Relaxed structures: Fd-3m LuIr2(100) on Fm-3m ZrN(100)

2 cells of LuIr2(100) on 5 of ZrN(100), with [010] along [01-3]; the film is strained by −2.5% and −2.5% in the plane and +3.2% along its normal. The learned potential PET-MAD placed the film on the substrate, for up to three pairs of terminations. DFT then relaxed up to 6 Å on each side of the interface, with the rest of the substrate held and the rest of the film rigid, and the same atoms of each slab alone.

The interface (28 Ir, 14 Lu, 30 N and 30 Zr atoms), relaxed in r2SCAN+rVV10:
102
Lattice="3.2387 6.4773 0 -6.4773 3.2387 0 0 0 40.32" pbc="T T F"
N -6.473 3.24 7.147
N -3.234 3.24 7.147
N 0.004 3.24 7.147
N -3.234 6.478 7.147
N 0.004 6.478 7.147
Zr -1.618 1.62 7.351
Zr -4.856 4.858 7.351
Zr -1.618 4.858 7.351
Zr 1.621 4.858 7.351
Zr -1.618 8.097 7.351
N -1.617 1.619 9.502
Zr -3.239 3.237 9.535
Zr -0.001 3.237 9.535
N -4.856 4.857 9.502
N -1.617 4.857 9.502
N 1.621 4.857 9.502
Zr -3.239 6.476 9.535
Zr 0 6.476 9.535
Zr 3.238 6.476 9.535
N -1.617 8.096 9.502
N 0 0 11.811
Zr -1.619 1.619 11.811
N -3.239 3.239 11.811
N 0 3.239 11.811
Zr -4.858 4.858 11.811
Zr -1.619 4.858 11.811
Zr 1.619 4.858 11.811
N -3.239 6.477 11.811
N 0 6.477 11.811
Zr -1.619 8.097 11.811
Zr 0 0 14.102
N -1.619 1.619 14.102
Zr -3.239 3.239 14.102
Zr 0 3.239 14.102
N -4.858 4.858 14.102
N -1.619 4.858 14.102
N 1.619 4.858 14.102
Zr -3.239 6.477 14.102
Zr 0 6.477 14.102
N -1.619 8.097 14.102
Zr -1.62 1.621 16.373
N -3.24 3.24 16.439
N 0.001 3.237 16.438
Zr -4.858 4.858 16.388
Zr -1.619 4.857 16.373
Zr 1.619 4.862 16.402
Zr -1.619 8.092 16.402
N -3.239 6.479 16.471
N 0 6.477 16.486
N -3.238 9.714 16.471
N -1.596 1.586 18.578
N -1.643 4.891 18.578
N 1.598 4.856 18.587
N -1.598 8.099 18.587
Zr -0.034 0.017 18.758
Zr -0.018 3.222 18.756
Zr -3.219 3.255 18.757
N -4.858 4.858 18.799
Zr -3.205 6.46 18.76
Zr 0 6.477 18.778
Ir 1.899 4.76 20.665
Ir -1.903 8.194 20.663
Ir -2.894 2.75 21.295
Ir -0.356 3.726 21.29
Lu -4.863 4.856 21.494
Lu -0.004 6.475 22.085
Ir 2.924 6.114 22.672
Ir -2.932 6.833 22.66
Ir -1.14 2.026 22.985
Ir -2.104 4.445 22.992
Lu -4.144 2.483 23.8
Lu 0.896 3.991 23.796
Ir -1.267 6.192 24.737
Ir 1.256 6.76 24.732
Ir 0.418 1.136 24.8
Ir -3.67 5.344 24.794
Lu -1.624 3.239 25.69
Lu -3.244 8.097 25.754
Ir 1.211 2.835 26.668
Ir -4.457 3.644 26.667
Ir 0.401 5.263 26.667
Ir -0.408 7.693 26.668
Lu -0.815 0.812 27.627
Lu -2.434 5.67 27.627
Ir -2.834 2.84 28.592
Ir -0.407 3.644 28.593
Ir 2.024 4.459 28.592
Ir -2.027 8.502 28.593
Lu -4.862 4.859 29.463
Lu -0.004 6.479 29.463
Ir -1.21 2.008 30.512
Ir -2.026 4.466 30.517
Ir 2.832 6.085 30.517
Ir -2.829 6.866 30.512
Lu -4.051 2.431 31.307
Lu 0.807 4.05 31.307
Ir 0.477 1.242 32.416
Ir -3.71 5.235 32.418
Ir -1.143 6.1 32.416
Ir 1.148 6.854 32.418
Lu -1.619 3.232 33.176
Lu -3.238 8.09 33.176

The strained slab of Fd-3m LuIr2(100) alone (28 Ir and 14 Lu atoms), relaxed in r2SCAN+rVV10:
42
Lattice="3.2387 6.4773 0 -6.4773 3.2387 0 0 0 25.6" pbc="T T F"
Ir -2.875 2.836 6.761
Ir -0.379 3.666 6.757
Ir 1.983 4.455 6.761
Ir -1.999 8.525 6.757
Lu -4.868 4.869 7.46
Lu -0.007 6.49 7.458
Ir -1.22 2.022 8.58
Ir -2.027 4.475 8.588
Ir 2.83 6.094 8.588
Ir -2.838 6.88 8.58
Lu -4.053 2.441 9.442
Lu 0.805 4.061 9.442
Ir 0.429 1.242 10.429
Ir -3.67 5.266 10.435
Ir -1.19 6.1 10.43
Ir 1.188 6.886 10.436
Lu -1.625 3.252 11.375
Lu -3.244 8.11 11.375
Ir 1.209 2.847 12.359
Ir -4.46 3.656 12.358
Ir 0.398 5.275 12.358
Ir -0.41 7.705 12.359
Lu -0.817 0.824 13.318
Lu -2.436 5.682 13.318
Ir -2.836 2.852 14.283
Ir -0.409 3.656 14.284
Ir 2.022 4.471 14.283
Ir -2.029 8.514 14.284
Lu -4.864 4.872 15.154
Lu -0.006 6.491 15.154
Ir -1.212 2.02 16.203
Ir -2.028 4.478 16.208
Ir 2.83 6.097 16.208
Ir -2.832 6.878 16.203
Lu -4.053 2.443 16.998
Lu 0.805 4.063 16.998
Ir 0.475 1.254 18.107
Ir -3.712 5.247 18.109
Ir -1.145 6.112 18.107
Ir 1.146 6.867 18.109
Lu -1.621 3.244 18.868
Lu -3.24 8.102 18.868

The interface (28 Ir, 14 Lu, 30 N and 30 Zr atoms), relaxed in r2SCAN+rVV10:
102
Lattice="3.2387 6.4773 0 -6.4773 3.2387 0 0 0 40.32" pbc="T T F"
N -6.473 3.24 7.086
N -3.234 3.24 7.086
N 0.004 3.24 7.086
N -3.234 6.478 7.086
N 0.004 6.478 7.086
Zr -1.618 1.62 7.289
Zr -4.856 4.858 7.289
Zr -1.618 4.858 7.289
Zr 1.621 4.858 7.289
Zr -1.618 8.097 7.289
N -1.617 1.619 9.441
N -4.856 4.857 9.441
N -1.617 4.857 9.441
N 1.621 4.857 9.441
N -1.617 8.096 9.441
Zr -3.239 3.237 9.474
Zr -0.001 3.237 9.474
Zr -3.239 6.476 9.474
Zr 0 6.476 9.474
Zr 3.238 6.476 9.474
N 0 0 11.75
Zr -1.619 1.619 11.75
N -3.239 3.239 11.75
N 0 3.239 11.75
Zr -4.858 4.858 11.75
Zr -1.619 4.858 11.75
Zr 1.619 4.858 11.75
N -3.239 6.477 11.75
N 0 6.477 11.75
Zr -1.619 8.097 11.75
Zr 0 0 14.04
N -1.619 1.619 14.04
Zr -3.239 3.239 14.04
Zr 0 3.239 14.04
N -4.858 4.858 14.04
N -1.619 4.858 14.04
N 1.619 4.858 14.04
Zr -3.239 6.477 14.04
Zr 0 6.477 14.04
N -1.619 8.097 14.04
Zr -1.597 4.845 16.301
Zr -4.878 4.853 16.323
Zr 1.599 4.866 16.301
Zr -1.597 8.105 16.322
Zr -1.615 1.62 16.372
N -3.228 3.248 16.408
N -0.002 3.234 16.423
N -3.237 6.477 16.361
N 0.005 6.481 16.416
N 3.232 6.467 16.405
N -4.87 4.88 18.455
N -1.613 4.864 18.55
Zr -3.239 6.479 18.548
N -1.609 8.075 18.453
N 1.618 4.851 18.56
N -1.61 1.619 18.728
Zr -3.169 3.298 18.689
Zr -0.051 6.425 18.744
Zr 3.185 6.417 18.685
Zr 0.055 3.284 18.789
Ir -5.012 4.636 20.469
Ir -1.421 8.269 20.465
Lu -1.623 1.592 21.191
Lu -3.163 6.392 21.603
Ir -1.097 4.314 22.195
Ir -2.933 9.452 22.195
Ir -3.58 3.414 22.292
Ir 1.141 5.23 22.276
Lu 0.806 2.36 23.276
Lu -0.726 7.248 23.3
Ir -2.74 5.195 24.118
Ir -3.619 7.658 24.12
Ir -1.922 2.805 24.191
Ir 2.022 6.802 24.198
Lu -4.813 3.192 25.114
Lu 0.054 4.802 25.171
Ir -4.397 5.999 26.024
Ir -0.343 1.942 26.086
Ir -1.982 6.848 26.051
Ir 0.434 7.676 26.064
Lu -2.359 4.003 27.012
Lu 2.499 5.622 27.012
Ir 0.475 3.598 27.971
Ir -5.193 4.406 27.97
Ir -0.335 6.026 27.97
Ir -1.144 8.456 27.971
Lu -1.57 1.565 28.905
Lu -3.189 6.423 28.905
Ir -3.533 3.61 29.86
Ir -1.107 4.414 29.942
Ir 1.325 5.23 29.86
Ir -2.727 9.272 29.942
Lu 0.814 2.356 30.778
Lu -0.805 7.214 30.778
Ir -1.977 2.723 31.762
Ir -2.81 5.231 31.781
Ir 2.048 6.85 31.781
Ir -3.596 7.581 31.762
Lu -4.868 3.158 32.695
Lu -0.01 4.777 32.695
Ir -4.843 5.86 33.28
Ir 0.015 7.479 33.28

The strained slab of Fd-3m LuIr2(100) alone (28 Ir and 14 Lu atoms), relaxed in r2SCAN+rVV10:
42
Lattice="3.2387 6.4773 0 -6.4773 3.2387 0 0 0 25.6" pbc="T T F"
Ir 0.596 3.201 6.558
Ir -1.023 8.059 6.558
Lu -1.528 1.465 7.151
Lu -3.147 6.323 7.151
Ir -3.607 3.565 8.076
Ir -1.115 4.39 8.093
Ir 1.25 5.184 8.076
Ir -2.735 9.248 8.093
Lu 0.887 2.308 9.034
Lu -0.732 7.166 9.034
Ir -1.978 2.781 9.928
Ir -2.791 5.234 9.922
Ir 2.067 6.854 9.922
Ir -3.597 7.639 9.928
Lu -4.796 3.171 10.91
Lu 0.062 4.79 10.91
Ir -0.357 1.985 11.864
Ir -4.405 6.028 11.861
Ir -1.977 6.843 11.864
Ir 0.452 7.647 11.861
Lu -2.365 4.009 12.805
Lu 2.493 5.628 12.805
Ir 0.469 3.603 13.764
Ir -5.199 4.412 13.762
Ir -0.341 6.031 13.762
Ir -1.15 8.461 13.764
Lu -1.575 1.57 14.698
Lu -3.195 6.428 14.698
Ir -3.538 3.616 15.653
Ir -1.113 4.42 15.735
Ir 1.32 5.235 15.653
Ir -2.732 9.278 15.735
Lu 0.808 2.361 16.571
Lu -0.811 7.219 16.571
Ir -1.982 2.728 17.555
Ir -2.816 5.236 17.574
Ir 2.042 6.855 17.574
Ir -3.602 7.586 17.555
Lu -4.874 3.163 18.488
Lu -0.016 4.782 18.488
Ir -4.849 5.865 19.073
Ir 0.009 7.485 19.073

The interface (28 Ir, 14 Lu, 30 N and 30 Zr atoms), relaxed in r2SCAN+rVV10:
102
Lattice="3.2387 6.4773 0 -6.4773 3.2387 0 0 0 40.32" pbc="T T F"
N -6.473 3.24 7.228
N -3.234 3.24 7.228
N 0.004 3.24 7.228
N -3.234 6.478 7.228
N 0.004 6.478 7.228
Zr -1.618 1.62 7.431
Zr -4.856 4.858 7.431
Zr -1.618 4.858 7.431
Zr 1.621 4.858 7.431
Zr -1.618 8.097 7.431
N -1.617 1.619 9.583
Zr -3.239 3.237 9.615
Zr -0.001 3.237 9.615
N -4.856 4.857 9.583
N -1.617 4.857 9.583
N 1.621 4.857 9.583
Zr -3.239 6.476 9.615
Zr 0 6.476 9.615
Zr 3.238 6.476 9.615
N -1.617 8.096 9.583
N 0 0 11.892
Zr -1.619 1.619 11.892
N -3.239 3.239 11.892
N 0 3.239 11.892
Zr -4.858 4.858 11.892
Zr -1.619 4.858 11.892
Zr 1.619 4.858 11.892
N -3.239 6.477 11.892
N 0 6.477 11.892
Zr -1.619 8.097 11.892
Zr 0 0 14.182
N -1.619 1.619 14.182
Zr -3.239 3.239 14.182
Zr 0 3.239 14.182
N -4.858 4.858 14.182
N -1.619 4.858 14.182
N 1.619 4.858 14.182
Zr -3.239 6.477 14.182
Zr 0 6.477 14.182
N -1.619 8.097 14.182
Zr -4.814 4.877 16.447
N -0.009 0.007 16.451
Zr -1.637 1.647 16.473
N -3.238 3.238 16.547
N -0.005 3.233 16.522
Zr 1.595 4.834 16.457
Zr -1.611 4.877 16.516
N -3.229 6.48 16.534
Zr -1.634 8.072 16.486
N -0.003 6.485 16.562
N -4.83 4.824 18.64
Zr 3.171 6.499 18.596
N -1.632 1.636 18.688
N 1.615 4.871 18.656
Zr -3.25 3.24 18.805
Zr 0.114 3.161 18.848
N -1.684 8.157 18.791
N -1.594 4.846 18.852
Zr 0.024 6.488 18.929
Zr -3.289 6.497 19.047
Ir -1.373 1.488 20.761
Lu -1.321 4.566 21.148
Lu -2.343 9.005 21.14
Ir 0.908 2.614 21.679
Ir -3.213 6.493 21.787
Ir -0.385 7.24 21.798
Lu 1.332 5.301 22.696
Lu -3.566 3.711 23.001
Ir -0.001 0.831 23.427
Ir -0.763 3.203 23.626
Ir -1.595 5.677 23.703
Ir -2.257 8.122 23.705
Lu -4.415 6.157 24.67
Lu 0.478 7.671 24.664
Ir -4.856 3.384 25.514
Ir 0.062 4.835 25.518
Ir 2.482 5.711 25.517
Ir -2.367 4.062 25.604
Lu -0.38 2.063 26.503
Lu -1.999 6.921 26.503
Ir -3.214 2.466 27.461
Ir 1.644 4.086 27.461
Ir -4.023 4.897 27.462
Ir 0.835 6.516 27.462
Lu -1.189 4.491 28.423
Lu -2.809 9.349 28.423
Ir -1.599 1.655 29.381
Ir 0.857 2.476 29.391
Ir -3.218 6.513 29.381
Ir -0.763 7.334 29.391
Lu -3.616 3.68 30.395
Lu 1.242 5.3 30.395
Ir 0.034 0.842 31.243
Ir -1.585 5.7 31.243
Ir -0.778 3.262 31.264
Ir -2.398 8.12 31.264
Lu -4.423 6.111 32.419
Lu 0.435 7.731 32.419
Ir -4.795 3.284 33.089
Ir -2.433 4.073 33.091
Ir 0.063 4.904 33.089
Ir 2.425 5.692 33.091

The strained slab of Fd-3m LuIr2(100) alone (28 Ir and 14 Lu atoms), relaxed in r2SCAN+rVV10:
42
Lattice="3.2387 6.4773 0 -6.4773 3.2387 0 0 0 25.6" pbc="T T F"
Lu -1.166 4.505 6.755
Lu -2.785 9.364 6.755
Ir -1.646 1.673 7.548
Ir 0.914 2.542 7.549
Ir -3.265 6.531 7.549
Ir -0.705 7.4 7.549
Lu -3.601 3.715 8.648
Lu 1.257 5.334 8.648
Ir 0.049 0.877 9.373
Ir -0.767 3.296 9.408
Ir -1.571 5.735 9.373
Ir -2.386 8.154 9.408
Lu -4.413 6.149 10.432
Lu 0.445 7.768 10.432
Ir -4.825 3.318 11.337
Ir -2.387 4.138 11.336
Ir 0.033 4.937 11.337
Ir 2.471 5.757 11.336
Lu -0.367 2.11 12.282
Lu -1.986 6.968 12.282
Ir -3.201 2.513 13.24
Ir 1.657 4.133 13.24
Ir -4.01 4.944 13.241
Ir 0.848 6.563 13.241
Lu -1.177 4.538 14.201
Lu -2.796 9.396 14.201
Ir -1.586 1.702 15.159
Ir 0.869 2.523 15.17
Ir -3.205 6.56 15.159
Ir -0.75 7.381 15.17
Lu -3.603 3.727 16.174
Lu 1.255 5.347 16.174
Ir 0.047 0.889 17.021
Ir -0.766 3.309 17.042
Ir -1.573 5.747 17.021
Ir -2.385 8.167 17.042
Lu -4.41 6.158 18.197
Lu 0.448 7.778 18.197
Ir -4.782 3.331 18.867
Ir -2.42 4.12 18.869
Ir 0.076 4.951 18.867
Ir 2.438 5.739 18.869
